Relaxed structures from a DFT study of interstitial Li at the threading edge (a-type) dislocation in GaN (P63mc)

They can include metastable forms and reference structures, such as a clean host or a free molecule. Learned potentials proposed many of the starting structures, and made any amorphous part.

The defect in the dipole's cell (Ga340LiN340, charge -3), relaxed in r2SCAN:
681
Lattice="27.1054 0 -0.0001 1.511 27.6512 -0.0001 0 0 10.3674" pbc="T T T"
Ga 2.556 1.944 -0.001
Ga 4.12 4.735 0
Ga 7.868 4.753 0
Ga 19.523 7.013 0
Ga 22.717 7.036 -0.001
Ga 16.338 7.073 -0.001
Ga 10.045 7.4 -0.001
Ga 17.976 9.81 0.003
Ga 21.073 9.779 0.002
Ga 14.911 9.938 0.004
Ga 24.162 9.854 0.003
Ga 27.195 10.041 0.004
Ga 11.897 10.128 0.004
Ga 3.012 10.372 0.001
Ga 8.97 10.413 0.001
Ga 19.522 12.556 -0.001
Ga 22.576 12.579 -0.001
Ga 16.49 12.684 0.002
Ga 25.594 12.756 0.002
Ga 13.5 12.892 0.003
Ga 1.445 13.053 0.002
Ga 10.527 13.12 0.005
Ga 4.453 13.262 0.005
Ga 7.515 13.282 0.006
Ga 12.073 15.859 0.006
Ga 2.902 15.969 0.006
Ga 9.045 16.011 0.008
Ga 5.971 16.052 0.008
Ga 13.668 18.605 0.003
Ga 1.302 18.684 0.003
Ga 10.608 18.747 0.008
Ga 4.392 18.796 0.007
Ga 7.506 18.816 0.008
Ga 15.397 21.317 0.009
Ga 26.674 21.366 0.008
Ga 2.722 21.502 0.004
Ga 12.269 21.461 0.005
Ga 5.909 21.567 0.005
Ga 9.098 21.551 0.005
Ga 21.034 23.69 0.01
Ga 17.495 23.901 0.002
Ga 24.58 23.924 0.001
Ga 14.112 24.099 0.001
Ga 27.981 24.125 0.001
Ga 10.793 24.243 0.001
Ga 4.212 24.26 0.001
Ga 7.506 24.299 0.002
Ga 15.932 26.665 0.001
Ga 26.15 26.671 0.001
Ga 2.452 26.857 0.001
Ga 12.545 26.851 0.001
Ga 5.837 27.008 -0.001
Ga 9.173 27.005 -0.001
N 17.978 9.818 1.948
N 21.077 9.784 1.946
N 24.168 9.862 1.946
N 11.879 10.145 1.95
N 27.21 10.054 1.947
N 3.036 10.376 1.929
N 8.943 10.418 1.93
N 5.989 10.65 1.907
N 19.525 12.563 1.935
N 22.573 12.585 1.934
N 16.5 12.701 1.944
N 25.584 12.772 1.941
N 13.507 12.912 1.948
N 1.438 13.064 1.941
N 10.531 13.133 1.944
N 4.439 13.291 1.936
N 7.527 13.312 1.937
N 21.037 15.294 1.904
N 18.039 15.423 1.931
N 24.029 15.467 1.93
N 15.075 15.678 1.944
N 26.981 15.777 1.94
N 12.081 15.876 1.948
N 2.892 15.986 1.944
N 9.055 16.028 1.947
N 5.972 16.065 1.947
N 19.569 18.094 1.899
N 22.49 18.114 1.897
N 16.674 18.434 1.928
N 25.382 18.494 1.926
N 13.667 18.619 1.947
N 1.302 18.694 1.945
N 18.514 21.149 1.941
N 23.538 21.173 1.939
N 19.522 1.526 1.963
N 16.194 1.585 1.964
N 22.857 1.573 1.964
N 26.251 1.732 1.963
N 12.818 1.751 1.964
N 2.56 1.919 1.966
N 9.422 1.933 1.966
N 5.995 2.097 1.973
N 17.884 4.279 1.96
N 21.163 4.265 1.96
N 24.468 4.339 1.961
N 14.591 4.373 1.961
N 0.725 4.502 1.963
N 11.248 4.541 1.964
N 4.164 4.715 1.971
N 7.823 4.734 1.972
N 19.524 7.012 1.955
N 22.731 7.034 1.955
N 16.326 7.076 1.956
N 25.951 7.149 1.956
N 13.125 7.214 1.958
N 2.09 7.365 1.955
N 9.896 7.417 1.956
N 5.212 7.8 1.956
N 6.78 7.81 1.957
N 14.907 9.953 1.951
N 4.392 18.8 1.951
N 7.51 18.82 1.952
N 10.613 18.756 1.951
N 15.434 21.307 1.963
N 26.637 21.351 1.961
N 2.711 21.491 1.957
N 9.103 21.543 1.958
N 12.282 21.454 1.958
N 5.908 21.557 1.958
N 21.032 23.615 1.978
N 17.482 23.887 1.967
N 24.59 23.904 1.966
N 14.111 24.072 1.962
N 27.982 24.093 1.961
N 4.211 24.234 1.961
N 10.795 24.221 1.962
N 7.507 24.279 1.962
N 19.347 26.449 1.969
N 22.718 26.45 1.969
N 15.931 26.64 1.965
N 26.151 26.641 1.965
N 2.451 26.824 1.963
N 12.546 26.824 1.964
N 5.834 26.979 1.966
N 9.177 26.978 1.966
Ga 19.889 19.933 2.425
Ga 22.167 19.951 2.424
Ga 17.851 0.661 2.59
Ga 21.193 0.66 2.59
Ga 14.471 0.826 2.592
Ga 24.587 0.824 2.592
Ga 0.89 1.009 2.594
Ga 11.083 1.011 2.593
Ga 4.309 1.182 2.591
Ga 7.679 1.183 2.591
Ga 16.22 3.432 2.592
Ga 19.521 3.372 2.592
Ga 22.828 3.418 2.591
Ga 12.884 3.589 2.592
Ga 26.183 3.567 2.592
Ga 2.481 3.757 2.596
Ga 9.501 3.774 2.596
Ga 5.995 3.974 2.597
Ga 17.91 6.119 2.594
Ga 21.134 6.104 2.593
Ga 14.689 6.214 2.593
Ga 24.37 6.176 2.593
Ga 0.525 6.333 2.592
Ga 11.453 6.377 2.593
Ga 3.815 6.531 2.595
Ga 8.178 6.552 2.596
Ga 19.52 8.85 2.596
Ga 16.404 8.915 2.597
Ga 22.648 8.87 2.596
Ga 25.754 8.982 2.598
Ga 13.326 9.054 2.599
Ga 1.698 9.185 2.6
Ga 10.294 9.244 2.601
Ga 4.611 9.552 2.595
Ga 7.379 9.568 2.595
Ga 21.057 11.614 2.592
Ga 17.981 11.652 2.595
Ga 24.129 11.695 2.594
Ga 14.945 11.796 2.598
Ga 27.151 11.895 2.596
Ga 11.947 11.994 2.597
Ga 3.007 12.195 2.598
Ga 8.973 12.237 2.599
Ga 5.988 12.404 2.599
Ga 19.514 14.387 2.583
Ga 22.572 14.408 2.583
Ga 16.496 14.538 2.593
Ga 25.584 14.608 2.592
Ga 13.522 14.763 2.595
Ga 1.44 14.897 2.595
Ga 10.527 14.965 2.599
Ga 4.448 15.095 2.601
Ga 7.507 15.116 2.601
Ga 21.036 17.095 2.557
Ga 18.05 17.253 2.575
Ga 24.02 17.296 2.574
Ga 15.121 17.53 2.588
Ga 26.946 17.619 2.588
Ga 12.105 17.715 2.597
Ga 2.87 17.811 2.598
Ga 5.955 17.888 2.6
Ga 9.048 17.853 2.6
Ga 16.929 20.256 2.599
Ga 25.135 20.308 2.598
Ga 1.155 20.519 2.598
Ga 13.819 20.453 2.598
Ga 4.325 20.631 2.597
Ga 10.673 20.59 2.597
Ga 7.503 20.652 2.597
Ga 19.124 22.9 2.584
Ga 22.941 22.92 2.584
Ga 15.736 23.124 2.588
Ga 26.344 23.163 2.588
Ga 2.578 23.321 2.591
Ga 12.417 23.287 2.591
Ga 5.87 23.394 2.593
Ga 9.138 23.381 2.593
Ga 21.032 25.523 2.59
Ga 17.59 25.715 2.593
Ga 24.482 25.728 2.593
Ga 14.196 25.903 2.593
Ga 27.896 25.921 2.593
Ga 4.173 26.074 2.592
Ga 7.506 26.124 2.591
Ga 10.831 26.063 2.592
N 17.914 6.126 4.547
N 21.127 6.114 4.547
N 14.714 6.218 4.546
N 24.346 6.184 4.545
N 0.444 6.329 4.543
N 11.537 6.368 4.543
N 3.559 6.497 4.524
N 8.44 6.517 4.525
N 19.517 8.845 4.54
N 16.406 8.907 4.541
N 22.642 8.866 4.539
N 13.343 9.042 4.541
N 25.739 8.972 4.538
N 1.661 9.17 4.535
N 10.334 9.225 4.537
N 4.539 9.541 4.507
N 7.453 9.557 4.508
N 17.97 11.634 4.534
N 21.056 11.599 4.532
N 24.138 11.677 4.533
N 14.938 11.781 4.539
N 27.158 11.882 4.536
N 11.942 11.976 4.541
N 3.005 12.191 4.529
N 8.979 12.232 4.531
N 5.99 12.369 4.519
N 19.501 14.354 4.516
N 22.587 14.376 4.516
N 16.49 14.525 4.531
N 25.593 14.596 4.529
N 13.512 14.741 4.539
N 1.449 14.884 4.534
N 10.519 14.953 4.539
N 4.456 15.077 4.534
N 7.5 15.098 4.536
N 21.039 17.018 4.474
N 18.075 17.246 4.505
N 23.999 17.292 4.504
N 15.134 17.511 4.535
N 26.934 17.605 4.532
N 12.108 17.701 4.543
N 2.867 17.799 4.54
N 9.045 17.841 4.544
N 5.952 17.878 4.543
N 20.24 19.865 4.464
N 21.82 19.877 4.463
N 17.098 20.241 4.547
N 24.969 20.296 4.546
N 4.308 20.629 4.55
N 7.502 20.65 4.55
N 17.847 0.689 4.558
N 21.197 0.691 4.558
N 14.471 0.85 4.556
N 24.586 0.853 4.555
N 0.887 1.036 4.557
N 11.086 1.034 4.557
N 4.312 1.213 4.561
N 7.676 1.212 4.561
N 19.52 3.392 4.553
N 22.827 3.441 4.552
N 16.221 3.452 4.553
N 12.894 3.605 4.553
N 26.173 3.589 4.553
N 2.464 3.773 4.559
N 9.518 3.786 4.56
N 5.996 4.037 4.572
N 13.875 20.444 4.552
N 28.206 20.514 4.55
N 10.688 20.584 4.551
N 19.195 22.931 4.556
N 22.873 22.953 4.555
N 15.764 23.13 4.555
N 26.317 23.172 4.554
N 2.569 23.331 4.553
N 12.426 23.293 4.554
N 5.867 23.402 4.553
N 9.14 23.387 4.553
N 21.032 25.566 4.566
N 17.597 25.734 4.56
N 24.475 25.751 4.56
N 14.2 25.922 4.557
N 27.891 25.944 4.556
N 4.174 26.096 4.556
N 7.505 26.14 4.556
N 10.829 26.082 4.557
Ga 4.884 7.714 5.091
Ga 7.11 7.729 5.091
Ga 19.521 1.543 5.182
Ga 16.191 1.605 5.182
Ga 22.858 1.596 5.182
Ga 12.822 1.768 5.183
Ga 26.246 1.755 5.183
Ga 2.555 1.941 5.183
Ga 9.427 1.951 5.183
Ga 5.995 2.13 5.18
Ga 17.884 4.287 5.182
Ga 21.161 4.276 5.182
Ga 14.597 4.382 5.181
Ga 24.461 4.352 5.181
Ga 0.706 4.51 5.178
Ga 11.267 4.544 5.178
Ga 4.12 4.734 5.184
Ga 7.868 4.752 5.184
Ga 19.523 7.013 5.184
Ga 22.717 7.037 5.183
Ga 16.337 7.074 5.183
Ga 25.907 7.147 5.182
Ga 13.17 7.208 5.181
Ga 1.943 7.353 5.183
Ga 10.045 7.4 5.183
Ga 17.976 9.811 5.187
Ga 21.073 9.779 5.186
Ga 14.913 9.944 5.187
Ga 24.163 9.856 5.187
Ga 27.192 10.046 5.188
Ga 11.898 10.13 5.188
Ga 3.011 10.374 5.184
Ga 8.97 10.414 5.185
Ga 5.99 10.573 5.174
Ga 19.52 12.554 5.184
Ga 22.578 12.576 5.184
Ga 16.498 12.697 5.186
Ga 25.586 12.77 5.185
Ga 13.502 12.896 5.188
Ga 1.443 13.057 5.187
Ga 10.528 13.122 5.189
Ga 4.451 13.264 5.189
Ga 7.515 13.284 5.19
Ga 21.038 15.274 5.18
Ga 18.054 15.432 5.178
Ga 24.017 15.477 5.178
Ga 15.078 15.665 5.185
Ga 26.981 15.769 5.185
Ga 12.079 15.861 5.19
Ga 2.897 15.972 5.19
Ga 9.046 16.013 5.193
Ga 5.97 16.053 5.192
Ga 19.649 18.109 5.158
Ga 22.414 18.128 5.159
Ga 16.727 18.412 5.19
Ga 25.333 18.475 5.19
Ga 13.694 18.603 5.191
Ga 1.277 18.682 5.19
Ga 10.619 18.747 5.192
Ga 4.382 18.795 5.192
Ga 7.507 18.816 5.192
Ga 18.843 21.097 5.18
Ga 23.217 21.122 5.178
Ga 15.553 21.288 5.18
Ga 26.522 21.336 5.18
Ga 2.67 21.493 5.186
Ga 9.112 21.547 5.188
Ga 12.323 21.452 5.187
Ga 5.897 21.563 5.188
Ga 21.032 23.679 5.191
Ga 17.519 23.885 5.19
Ga 24.554 23.905 5.19
Ga 14.133 24.079 5.185
Ga 27.959 24.105 5.185
Ga 10.802 24.234 5.185
Ga 4.203 24.251 5.185
Ga 7.506 24.294 5.185
Ga 19.345 26.478 5.182
Ga 22.72 26.481 5.182
Ga 15.939 26.658 5.185
Ga 26.143 26.663 5.185
Ga 2.446 26.849 5.184
Ga 12.551 26.843 5.184
Ga 5.836 27.003 5.183
Ga 9.175 27.001 5.183
N 19.522 1.526 7.147
N 16.194 1.585 7.148
N 22.857 1.573 7.148
N 26.25 1.732 7.147
N 12.819 1.75 7.147
N 2.56 1.919 7.149
N 9.422 1.933 7.15
N 17.884 4.279 7.144
N 21.163 4.265 7.144
N 24.468 4.339 7.144
N 14.592 4.373 7.145
N 0.725 4.502 7.147
N 11.248 4.54 7.148
N 19.524 7.013 7.139
N 22.731 7.035 7.139
N 16.326 7.076 7.14
N 25.951 7.149 7.14
N 13.125 7.215 7.141
N 2.089 7.366 7.138
N 9.896 7.417 7.14
N 5.212 7.8 7.14
N 6.78 7.81 7.141
N 17.978 9.819 7.132
N 21.077 9.784 7.13
N 24.168 9.863 7.13
N 14.907 9.954 7.134
N 11.879 10.145 7.133
N 27.21 10.055 7.129
N 3.036 10.376 7.113
N 8.943 10.418 7.114
N 5.989 10.65 7.091
N 19.525 12.565 7.12
N 22.573 12.587 7.119
N 16.501 12.702 7.125
N 25.584 12.774 7.123
N 13.507 12.912 7.132
N 1.438 13.064 7.125
N 10.531 13.133 7.128
N 4.439 13.291 7.12
N 7.527 13.312 7.121
N 21.036 15.299 7.1
N 18.041 15.427 7.108
N 24.027 15.471 7.106
N 15.076 15.68 7.128
N 26.981 15.779 7.125
N 12.082 15.876 7.131
N 2.891 15.986 7.128
N 9.056 16.028 7.131
N 5.972 16.065 7.13
N 19.57 18.11 7.059
N 22.489 18.129 7.059
N 16.677 18.433 7.123
N 25.379 18.492 7.121
N 13.67 18.618 7.131
N 1.299 18.693 7.129
N 4.391 18.8 7.134
N 7.51 18.82 7.135
N 10.614 18.756 7.135
N 18.567 21.137 7.088
N 23.486 21.161 7.086
N 15.449 21.306 7.119
N 26.622 21.349 7.118
N 2.705 21.49 7.134
N 9.104 21.543 7.139
N 12.288 21.454 7.135
N 5.907 21.557 7.138
N 14.113 24.069 7.144
N 27.979 24.09 7.144
N 4.21 24.233 7.144
N 10.796 24.22 7.145
N 7.507 24.278 7.145
N 15.933 26.638 7.149
N 26.15 26.639 7.148
N 2.451 26.823 7.146
N 12.547 26.823 7.147
N 5.834 26.978 7.149
N 9.177 26.978 7.149
N 5.995 2.097 7.156
N 4.163 4.715 7.155
N 7.823 4.734 7.156
N 21.032 23.617 7.171
N 17.488 23.878 7.154
N 24.584 23.895 7.153
N 19.348 26.45 7.154
N 22.718 26.45 7.154
Ga 21.036 17.116 7.741
Ga 17.851 0.66 7.774
Ga 21.193 0.659 7.774
Ga 14.471 0.825 7.775
Ga 24.587 0.823 7.775
Ga 0.89 1.008 7.776
Ga 11.083 1.01 7.776
Ga 4.309 1.182 7.774
Ga 7.679 1.183 7.774
Ga 16.22 3.432 7.775
Ga 19.521 3.372 7.775
Ga 22.828 3.418 7.775
Ga 12.885 3.588 7.776
Ga 26.182 3.567 7.776
Ga 2.48 3.757 7.779
Ga 9.501 3.773 7.779
Ga 5.995 3.974 7.78
Ga 17.911 6.119 7.777
Ga 21.134 6.104 7.777
Ga 14.69 6.214 7.777
Ga 24.37 6.176 7.776
Ga 0.525 6.333 7.776
Ga 11.453 6.376 7.776
Ga 3.815 6.531 7.778
Ga 8.178 6.552 7.779
Ga 19.52 8.85 7.779
Ga 16.404 8.916 7.781
Ga 22.648 8.871 7.779
Ga 25.754 8.982 7.781
Ga 13.326 9.055 7.782
Ga 1.698 9.186 7.783
Ga 10.294 9.244 7.784
Ga 4.61 9.552 7.779
Ga 7.379 9.568 7.779
Ga 21.057 11.616 7.776
Ga 17.981 11.653 7.778
Ga 24.129 11.696 7.778
Ga 14.946 11.797 7.78
Ga 27.151 11.896 7.779
Ga 11.947 11.995 7.781
Ga 3.007 12.195 7.781
Ga 8.973 12.237 7.782
Ga 5.988 12.404 7.783
Ga 19.511 14.39 7.77
Ga 22.575 14.411 7.77
Ga 16.499 14.541 7.775
Ga 25.582 14.61 7.774
Ga 13.522 14.763 7.779
Ga 1.44 14.897 7.78
Ga 10.528 14.965 7.782
Ga 4.448 15.095 7.784
Ga 7.507 15.116 7.785
Ga 18.063 17.258 7.769
Ga 24.007 17.301 7.77
Ga 15.121 17.53 7.779
Ga 26.945 17.619 7.779
Ga 12.106 17.716 7.781
Ga 2.869 17.811 7.782
Ga 5.955 17.888 7.783
Ga 9.048 17.854 7.783
Ga 19.888 19.925 7.789
Ga 22.169 19.945 7.787
Ga 16.945 20.266 7.763
Ga 25.118 20.318 7.762
Ga 1.146 20.522 7.769
Ga 13.827 20.456 7.769
Ga 4.322 20.631 7.776
Ga 10.675 20.59 7.776
Ga 7.503 20.653 7.778
Ga 19.134 22.879 7.783
Ga 22.932 22.901 7.781
Ga 15.737 23.119 7.77
Ga 26.343 23.158 7.77
Ga 2.578 23.319 7.773
Ga 12.417 23.286 7.773
Ga 5.869 23.393 7.775
Ga 9.138 23.38 7.775
Ga 21.032 25.517 7.767
Ga 17.592 25.709 7.773
Ga 24.48 25.723 7.773
Ga 14.197 25.902 7.774
Ga 27.895 25.919 7.774
Ga 4.173 26.074 7.774
Ga 7.506 26.123 7.774
Ga 10.831 26.063 7.774
N 17.847 0.688 9.742
N 21.196 0.69 9.742
N 14.47 0.855 9.739
N 24.588 0.859 9.738
N 0.89 1.042 9.74
N 11.083 1.039 9.74
N 4.313 1.217 9.744
N 7.675 1.216 9.744
N 19.52 3.391 9.737
N 22.826 3.441 9.736
N 16.221 3.452 9.737
N 12.893 3.607 9.737
N 26.173 3.591 9.736
N 2.465 3.776 9.743
N 9.517 3.788 9.743
N 17.915 6.126 9.731
N 21.127 6.113 9.73
N 14.714 6.217 9.73
N 24.345 6.184 9.729
N 0.444 6.329 9.726
N 11.537 6.368 9.727
N 3.56 6.497 9.707
N 8.44 6.518 9.708
N 19.517 8.844 9.724
N 16.406 8.906 9.725
N 22.642 8.865 9.723
N 13.341 9.039 9.724
N 25.739 8.971 9.722
N 1.663 9.167 9.718
N 10.334 9.224 9.721
N 4.54 9.539 9.691
N 7.453 9.556 9.692
N 17.971 11.632 9.718
N 21.056 11.598 9.715
N 24.137 11.676 9.717
N 14.932 11.771 9.721
N 27.164 11.872 9.719
N 11.939 11.973 9.724
N 3.007 12.188 9.712
N 8.978 12.23 9.714
N 5.991 12.368 9.702
N 19.501 14.357 9.702
N 22.587 14.379 9.702
N 16.47 14.5 9.713
N 25.613 14.572 9.711
N 13.502 14.735 9.723
N 1.458 14.878 9.718
N 10.515 14.949 9.723
N 4.46 15.074 9.718
N 7.5 15.096 9.719
N 21.038 17.064 9.663
N 18.012 17.187 9.693
N 24.06 17.232 9.693
N 15.096 17.499 9.72
N 26.971 17.593 9.718
N 12.089 17.696 9.726
N 2.884 17.794 9.723
N 9.039 17.838 9.726
N 5.957 17.875 9.726
N 19.579 19.805 9.663
N 22.486 19.831 9.661
N 16.811 20.259 9.707
N 25.253 20.318 9.706
N 13.776 20.447 9.726
N 1.197 20.518 9.724
N 4.338 20.628 9.729
N 7.501 20.649 9.731
N 10.656 20.584 9.73
N 15.726 23.146 9.742
N 26.355 23.191 9.74
N 2.585 23.34 9.737
N 12.409 23.301 9.738
N 5.871 23.405 9.736
N 9.135 23.391 9.737
N 21.033 25.561 9.747
N 17.589 25.744 9.741
N 24.485 25.763 9.74
N 14.191 25.935 9.738
N 27.9 25.958 9.738
N 4.178 26.103 9.739
N 7.505 26.144 9.739
N 10.825 26.088 9.74
N 5.996 4.039 9.756
N 19.142 22.908 9.756
N 22.928 22.934 9.754
Ga 4.885 7.713 10.275
Ga 7.111 7.728 10.275
Ga 21.038 15.3 10.347
Ga 19.577 18.099 10.337
Ga 22.483 18.123 10.335
Ga 16.689 18.414 10.348
Ga 25.368 18.478 10.347
Li 21.024 20.722 10.336
Ga 23.585 21.119 10.349
Ga 19.521 1.542 10.365
Ga 16.191 1.605 10.365
Ga 22.859 1.597 10.365
Ga 12.82 1.771 10.366
Ga 26.248 1.758 10.366
Ga 9.426 1.954 10.366
Ga 5.995 2.132 10.364
Ga 17.884 4.287 10.366
Ga 21.161 4.275 10.366
Ga 14.597 4.381 10.364
Ga 24.461 4.352 10.364
Ga 0.707 4.51 10.362
Ga 11.266 4.544 10.361
Ga 25.907 7.146 10.365
Ga 13.169 7.206 10.365
Ga 1.944 7.351 10.366
Ga 5.99 10.572 10.358
Ga 18.03 15.405 10.364
Ga 24.041 15.45 10.364
Ga 15.069 15.658 10.366
Ga 26.989 15.762 10.365
Ga 18.472 21.086 10.35
Ga 19.341 26.478 10.365
Ga 22.725 26.481 10.365
